Relaxed surfaces of LuY2Au6 (I4/mmm)

Miller indices refer to the conventional cell with roughly a = 3.7 Å, c = 26.9 Å. A slab's termination, or an adsorbate's site, needn't be the most stable one. Unless it was free, the lattice is the bulk crystal's, which may come from another functional.

A (110) slab (24 Au, 4 Lu and 8 Y atoms), relaxed in r2SCAN:
36
Lattice="5.2328 0 0 -2.6164 13.4815 0 0 0 23.1493" pbc="T T F"
Y 2.619 4.478 7.573
Y -0.003 9.003 7.573
Lu 0 0 7.707
Au 2.619 1.438 7.731
Au 0.001 2.976 7.706
Au 0.004 5.965 7.692
Au 2.613 7.516 7.692
Au 2.615 10.506 7.706
Au -0.003 12.043 7.731
Au 2.618 3.006 10.248
Au 2.619 5.957 10.247
Au -0.002 7.525 10.247
Au -0.002 10.475 10.248
Lu 2.616 0 10.276
Au 0.002 1.443 10.298
Y 0.002 4.486 10.261
Y 2.614 8.995 10.261
Au 2.614 12.038 10.298
Lu 0 0 12.873
Au 2.618 1.443 12.851
Au 0.002 3.006 12.901
Y 2.619 4.486 12.889
Au 0.002 5.957 12.902
Au 2.614 7.525 12.902
Y -0.002 8.995 12.889
Au 2.615 10.475 12.901
Au -0.002 12.038 12.851
Lu 2.616 0 15.442
Au 0.003 1.438 15.419
Au 2.618 2.976 15.443
Au -0.001 10.506 15.443
Au 2.614 12.043 15.419
Au 2.62 5.965 15.458
Au -0.004 7.516 15.458
Y 0.003 4.478 15.576
Y 2.614 9.003 15.576

A (112) slab (24 Au, 4 Lu and 8 Y atoms), relaxed in r2SCAN:
36
Lattice="5.2328 0 0 0 13.733 0 0 0 25.2824" pbc="T T F"
Au 0 6.899 7.938
Y 2.616 8.376 7.997
Au 0 9.805 8.331
Au 2.616 11.271 8.621
Lu 0 12.676 8.864
Au 2.616 0.354 9.102
Au 0 1.839 9.336
Y 2.616 3.367 9.442
Au 0 4.75 9.71
Au 2.616 6.324 10.104
Y 0 7.748 10.62
Au 2.616 9.225 10.841
Au 0 10.774 11.156
Lu 2.616 12.223 11.373
Au 0 13.647 11.652
Au 2.616 1.474 11.822
Y 0 2.956 12.106
Au 2.616 4.399 12.272
Au 0 5.845 13.011
Y 2.616 7.287 13.176
Au 0 8.77 13.46
Au 2.616 10.33 13.63
Lu 0 11.754 13.909
Au 2.616 13.203 14.127
Au 0 1.018 14.442
Y 2.616 2.495 14.663
Au 0 3.92 15.178
Au 2.616 5.494 15.572
Y 0 6.877 15.841
Au 2.616 8.404 15.947
Au 0 9.89 16.181
Lu 2.616 11.301 16.419
Au 0 12.706 16.661
Au 2.616 0.439 16.951
Y 0 1.868 17.286
Au 2.616 3.344 17.345

A (114) slab (30 Au, 5 Lu and 10 Y atoms), relaxed in r2SCAN with the first 17 atoms held:
45
Lattice="5.2328 0 0 2.6164 14.4614 0 0 0 27.7416" pbc="T T F"
Au 2.616 8.381 11.728
Au 5.233 1.784 11.974
Lu 5.233 9.728 12.251
Au 2.616 3.21 12.528
Au 2.616 11.075 12.774
Y 5.233 4.611 13.072
Au 5.233 12.494 13.325
Au 2.616 6.014 13.617
Y 2.616 13.898 13.87
Au 5.233 7.434 14.168
Au 2.616 0.837 14.414
Lu 2.616 8.781 14.69
Au 5.233 2.264 14.967
Au 5.233 10.128 15.213
Y 2.616 3.664 15.511
Au 2.616 11.548 15.764
Au 5.233 5.067 16.056
Au 2.615 5.073 7.879
Y 5.232 6.545 8.213
Au 2.616 7.93 8.749
Au 5.228 14.301 8.719
Y 5.228 1.344 9.023
Au 2.613 2.706 9.448
Au 5.233 9.276 9.357
Lu 2.617 10.645 9.852
Au 5.234 4.156 9.987
Au 5.234 11.966 10.287
Y 2.617 5.534 10.647
Au 2.615 13.438 10.8
Au 5.233 6.917 11.163
Y 2.616 0.393 11.453
Y 5.233 12.965 16.288
Au 2.616 6.529 16.563
Au 2.617 14.365 16.93
Lu 5.233 7.865 17.075
Au 2.617 1.383 17.491
Au 2.616 9.218 17.711
Y 5.234 2.72 18.008
Au 5.233 10.65 18.251
Au 2.618 4.154 18.447
Y 2.618 12.005 18.718
Au 5.235 5.544 18.998
Au 5.234 13.499 19.033
Lu 2.619 6.88 19.423
Au 5.237 8.297 19.807

A (116) slab (30 Au, 5 Lu and 10 Y atoms), relaxed in r2SCAN:
45
Lattice="5.2328 0 0 0 15.6 0 0 0 25.88" pbc="T T F"
Au 0 2.461 7.873
Au 0 7.715 7.879
Au 0 12.915 7.958
Y 2.616 3.899 8.398
Y 2.616 9.143 8.419
Lu 2.616 14.279 8.552
Au 0 5.161 9.073
Au 0 10.384 9.148
Au 0 15.527 9.103
Au 2.616 1.283 9.827
Au 2.616 6.514 9.817
Au 2.616 11.719 9.895
Y 0 2.548 10.676
Y 0 7.757 10.687
Lu 0 12.954 10.726
Au 2.616 3.874 11.356
Au 2.616 9.091 11.382
Au 2.616 14.227 11.429
Au 0 5.158 12.202
Au 0 10.39 12.205
Au 0 15.534 12.189
Y 2.616 1.249 12.942
Y 2.616 6.452 12.938
Lu 2.616 11.651 12.94
Au 0 2.544 13.678
Au 0 7.767 13.691
Au 0 12.911 13.675
Au 2.616 3.827 14.524
Au 2.616 9.074 14.451
Au 2.616 14.21 14.498
Y 0 5.153 15.204
Lu 0 10.347 15.154
Y 0 15.544 15.193
Au 2.616 11.583 15.985
Au 2.616 1.187 16.063
Au 2.616 6.418 16.053
Au 0 12.917 16.732
Au 0 2.54 16.807
Au 0 7.774 16.777
Lu 2.616 9.022 17.328
Y 2.616 3.802 17.482
Y 2.616 14.158 17.461
Au 0 10.386 17.921
Au 0 5.24 18.007
Au 0 15.586 18.001
